Relaxed point defects in Zr9C6Ga2 (P-3m1)

Each is one defect in a periodic cell, named by the atoms that it adds and removes. Nearby atoms may have rearranged, and its site needn't be the most stable one. Unless it was free, the lattice is the bulk crystal's, which may come from another functional.

One interstitial He atom (C24Ga8HeZr36, net moment 0.3 μB), relaxed in r2SCAN with the lattice free:
69
Lattice="-3.3459 -5.7963 -0.0056 -6.6925 0.0004 -0.005 -0.0211 -0.0148 -27.7429" pbc="T T T"
C -8.387 -4.857 -26.363
C -5.042 -4.857 -26.361
C -6.715 -1.958 -26.356
C -3.369 -1.957 -26.357
Zr -6.715 -3.89 -25.181
Zr -3.369 -3.89 -25.184
Zr -5.042 -0.992 -25.173
Zr -1.696 -0.992 -25.172
Ga -3.371 -5.797 -22.903
Ga -5.023 -2.941 -22.903
Ga -1.713 -2.941 -22.9
Ga -3.366 -0.02 -22.9
Zr -6.713 -3.887 -20.627
Zr -3.367 -3.889 -20.617
Zr -5.042 -0.992 -20.628
Zr -1.692 -0.992 -20.624
C -8.387 -4.856 -19.451
C -6.714 -1.957 -19.454
C -5.041 -4.856 -19.448
C -3.368 -1.957 -19.447
Zr -3.37 -0.026 -18.052
Zr -8.387 -2.923 -18.03
Zr -5.043 -2.924 -18.029
Zr -0.023 -0.026 -18.024
C -6.717 -3.895 -16.627
C -3.37 -3.89 -16.624
C -5.04 -0.99 -16.625
C -1.701 -0.991 -16.622
Zr -8.35 -4.881 -15.471
Zr -5.085 -4.881 -15.469
Zr -3.371 -1.912 -15.467
Zr -6.716 -1.957 -15.424
He -3.372 -3.903 -14.261
Zr -6.682 -3.855 -12.379
Zr -5.015 -0.968 -12.378
Zr -1.656 -0.968 -12.375
Zr -3.333 -3.86 -12.298
C -8.35 -4.831 -11.184
C -5.014 -4.832 -11.183
C -6.682 -1.93 -11.194
C -3.336 -1.925 -11.178
Zr -6.683 -5.797 -9.782
Zr -8.352 -2.895 -9.771
Zr -5.015 -2.895 -9.769
Zr -6.683 -0.005 -9.768
C -6.685 -3.864 -8.359
C -3.339 -3.866 -8.356
C -5.013 -0.967 -8.359
C -1.665 -0.967 -8.356
Zr -8.358 -4.832 -7.186
Zr -5.013 -4.833 -7.184
Zr -6.686 -1.934 -7.179
Zr -3.34 -1.933 -7.184
Ga -10.032 -5.793 -4.907
Ga -5.004 -2.904 -4.902
Ga -1.68 -2.903 -4.899
Ga -3.343 -0.011 -4.898
Zr -8.364 -4.839 -2.628
Zr -5.017 -4.84 -2.626
Zr -6.691 -1.941 -2.626
Zr -3.345 -1.942 -2.618
C -6.691 -3.873 -1.447
C -3.345 -3.874 -1.442
C -5.019 -0.976 -1.443
C -1.671 -0.976 -1.44
Zr -8.365 -2.908 -0.033
Zr -5.02 -2.908 -0.03
Zr -6.693 -0.011 -0.03
Zr -3.347 -0.01 -0.026
